Relaxed structures: P4/mmm FeNi(100) on Pm-3m FeCo(110)

4 cells of FeNi(100) on 3 of FeCo(110), with [010] along [1-11]; the film is strained by −2.0% and −2.0% in the plane and +2.2% along its normal. The learned potential PET-MAD placed the film on the substrate, for up to three pairs of terminations. DFT then relaxed up to 6 Å on each side of the interface, with the rest of the substrate held and the rest of the film rigid, and the same atoms of each slab alone.

The interface (18 Co, 38 Fe and 20 Ni atoms), relaxed in r2SCAN+rVV10:
76
Lattice="2.8279 3.9993 0 -5.6559 3.9993 0 0 0 38.4" pbc="T T F"
Fe -2.828 2 7.515
Fe 0 2 7.515
Co -4.242 3.999 7.515
Co -1.414 3.999 7.515
Co 1.414 3.999 7.515
Fe -2.828 5.999 7.515
Fe 0 0 9.514
Co -1.414 2 9.514
Co 1.414 2 9.514
Fe -2.828 3.999 9.514
Fe 0 3.999 9.514
Co -1.414 5.999 9.514
Fe -2.828 2 11.514
Fe 0 2 11.514
Co -4.242 3.999 11.514
Co -1.414 3.999 11.514
Co 1.414 3.999 11.514
Fe -2.828 5.999 11.514
Co -1.413 2.001 13.499
Fe -5.644 4.002 13.515
Fe -2.839 3.998 13.514
Fe 0.001 4 13.509
Co -4.23 6.002 13.506
Co -1.426 5.998 13.506
Fe 0.031 2.005 15.492
Co -4.24 4.003 15.544
Co -1.44 3.99 15.472
Co 1.444 4.01 15.473
Fe -0.027 5.995 15.489
Fe -2.827 6.002 15.568
Co -1.415 2.002 17.363
Fe 0.001 3.998 17.375
Co -1.438 5.918 17.542
Fe 0.027 0.141 17.613
Co 1.446 2.095 17.564
Fe -2.852 3.87 17.61
Fe -0.742 2.975 19.5
Fe 0.628 5.019 19.495
Fe -3.636 4.976 19.569
Fe -2.133 6.922 19.56
Ni 1.36 2.984 20.729
Ni -0.078 0.965 20.753
Ni -2.86 2.99 20.775
Ni -1.468 4.969 20.757
Fe -0.749 2.971 22.05
Fe 0.651 4.981 22.047
Fe -3.596 4.985 22.077
Fe -2.168 6.984 22.074
Ni -0.057 0.984 23.311
Ni -2.873 2.979 23.312
Ni 1.359 2.987 23.302
Ni -1.461 4.976 23.304
Fe -0.758 2.982 24.576
Fe -3.587 4.982 24.571
Fe 0.656 4.982 24.576
Fe -2.17 6.98 24.571
Ni -0.05 0.983 25.823
Ni -2.878 2.983 25.823
Ni 1.364 2.983 25.823
Ni -1.464 4.982 25.823
Fe -0.757 2.983 27.1
Fe -3.585 4.982 27.1
Fe 0.657 4.982 27.1
Fe -2.171 6.982 27.1
Ni -0.05 0.983 28.376
Ni -2.878 2.983 28.376
Ni 1.364 2.983 28.376
Ni -1.464 4.982 28.376
Fe -0.757 2.983 29.652
Fe -3.585 4.982 29.652
Fe 0.657 4.982 29.652
Fe -2.171 6.982 29.652
Ni -0.05 0.983 30.929
Ni -2.878 2.983 30.929
Ni 1.364 2.983 30.929
Ni -1.464 4.982 30.929

The strained slab of P4/mmm FeNi(100) alone (20 Fe and 20 Ni atoms), relaxed in r2SCAN+rVV10:
40
Lattice="2.8279 3.9993 0 -5.6559 3.9993 0 0 0 25.6" pbc="T T F"
Fe -0.74 3.014 7.204
Fe -3.569 5.013 7.204
Fe 0.673 5.013 7.204
Fe -2.154 7.013 7.204
Ni -0.033 1.014 8.33
Ni -2.861 3.013 8.33
Ni 1.381 3.013 8.33
Ni -1.447 5.013 8.33
Fe -0.74 3.014 9.624
Fe -3.568 5.013 9.624
Fe 0.674 5.013 9.624
Fe -2.154 7.013 9.624
Ni -0.033 1.014 10.897
Ni -2.861 3.013 10.897
Ni 1.381 3.013 10.897
Ni -1.447 5.013 10.897
Fe -0.74 3.013 12.155
Fe -3.568 5.013 12.155
Fe 0.674 5.013 12.155
Fe -2.154 7.013 12.155
Ni -0.033 1.014 13.438
Ni -2.861 3.013 13.438
Ni 1.381 3.013 13.438
Ni -1.447 5.013 13.438
Fe -0.74 3.013 14.715
Fe -3.568 5.013 14.715
Fe 0.674 5.013 14.715
Fe -2.154 7.013 14.715
Ni -0.033 1.014 15.991
Ni -2.861 3.013 15.991
Ni 1.381 3.013 15.991
Ni -1.447 5.013 15.991
Fe -0.74 3.013 17.267
Fe -3.568 5.013 17.267
Fe 0.674 5.013 17.267
Fe -2.154 7.013 17.267
Ni -0.033 1.014 18.544
Ni -2.861 3.013 18.544
Ni 1.381 3.013 18.544
Ni -1.447 5.013 18.544

The interface (18 Co, 38 Fe and 20 Ni atoms), relaxed in r2SCAN+rVV10:
76
Lattice="2.8279 3.9993 0 -5.6559 3.9993 0 0 0 38.4" pbc="T T F"
Fe -2.828 2 7.492
Fe 0 2 7.492
Co -4.242 3.999 7.492
Co -1.414 3.999 7.492
Co 1.414 3.999 7.492
Fe -2.828 5.999 7.492
Fe 0 0 9.492
Co -1.414 2 9.492
Co 1.414 2 9.492
Fe -2.828 3.999 9.492
Fe 0 3.999 9.492
Co -1.414 5.999 9.492
Fe -2.828 2 11.492
Fe 0 2 11.492
Co -4.242 3.999 11.492
Co -1.414 3.999 11.492
Co 1.414 3.999 11.492
Fe -2.828 5.999 11.492
Co -1.415 1.999 13.474
Fe -5.646 3.999 13.493
Fe -2.839 3.995 13.495
Fe 0 3.999 13.483
Co -4.231 5.998 13.482
Co -1.426 5.995 13.483
Fe 0.026 2.002 15.468
Co -4.246 3.994 15.523
Co -1.435 3.993 15.457
Co 1.434 4.005 15.452
Fe -2.831 5.996 15.549
Fe -0.027 5.994 15.472
Co -1.406 2.006 17.325
Fe 0.012 4.004 17.368
Co 1.398 2.056 17.503
Co -1.417 5.914 17.518
Fe -0.012 0.095 17.586
Fe -2.834 3.88 17.57
Ni -0.67 2.999 19.364
Ni 0.754 5.033 19.364
Ni -3.469 5.053 19.451
Ni -2.029 7.031 19.463
Fe 1.461 3.065 20.537
Fe 0.058 1.045 20.556
Fe -2.764 3.017 20.571
Fe -1.34 4.996 20.551
Ni -0.643 3.023 21.896
Ni -3.475 5.031 21.913
Ni 0.762 5.028 21.896
Ni -2.066 7.026 21.916
Fe 0.058 1.024 23.173
Fe -2.771 3.028 23.177
Fe 1.471 3.025 23.169
Fe -1.356 5.026 23.174
Ni -0.649 3.024 24.442
Ni -3.479 5.025 24.448
Ni 0.764 5.024 24.442
Ni -2.066 7.024 24.449
Fe 0.056 1.024 25.72
Fe -2.772 3.024 25.72
Fe 1.47 3.024 25.72
Fe -1.358 5.024 25.72
Ni -0.651 3.024 26.996
Ni -3.479 5.024 26.996
Ni 0.763 5.024 26.996
Ni -2.065 7.023 26.996
Fe 0.056 1.024 28.273
Fe -2.772 3.024 28.273
Fe 1.47 3.024 28.273
Fe -1.358 5.024 28.273
Ni -0.651 3.024 29.549
Ni -3.479 5.024 29.549
Ni 0.763 5.024 29.549
Ni -2.065 7.023 29.549
Fe 0.056 1.024 30.826
Fe -2.772 3.024 30.826
Fe 1.47 3.024 30.826
Fe -1.358 5.024 30.826

The strained slab of P4/mmm FeNi(100) alone (20 Fe and 20 Ni atoms), relaxed in r2SCAN+rVV10:
40
Lattice="2.8279 3.9993 0 -5.6559 3.9993 0 0 0 25.6" pbc="T T F"
Ni -0.672 3 7.155
Ni -3.5 4.999 7.155
Ni 0.742 4.999 7.155
Ni -2.086 6.999 7.155
Fe 0.035 1 8.301
Fe -2.793 3 8.301
Fe 1.449 3 8.301
Fe -1.379 4.999 8.301
Ni -0.672 3 9.627
Ni -3.5 4.999 9.627
Ni 0.742 4.999 9.627
Ni -2.086 6.999 9.627
Fe 0.035 1 10.91
Fe -2.793 3 10.91
Fe 1.449 3 10.91
Fe -1.379 5 10.91
Ni -0.672 3 12.166
Ni -3.499 5 12.166
Ni 0.742 5 12.166
Ni -2.086 7 12.166
Fe 0.036 1.001 13.438
Fe -2.792 3 13.438
Fe 1.45 3 13.438
Fe -1.378 5 13.438
Ni -0.671 3 14.715
Ni -3.499 5 14.715
Ni 0.743 5 14.715
Ni -2.085 7 14.715
Fe 0.036 1.001 15.991
Fe -2.792 3 15.991
Fe 1.45 3 15.991
Fe -1.378 5 15.991
Ni -0.671 3 17.267
Ni -3.499 5 17.267
Ni 0.743 5 17.267
Ni -2.085 7 17.267
Fe 0.036 1.001 18.544
Fe -2.792 3 18.544
Fe 1.45 3 18.544
Fe -1.378 5 18.544
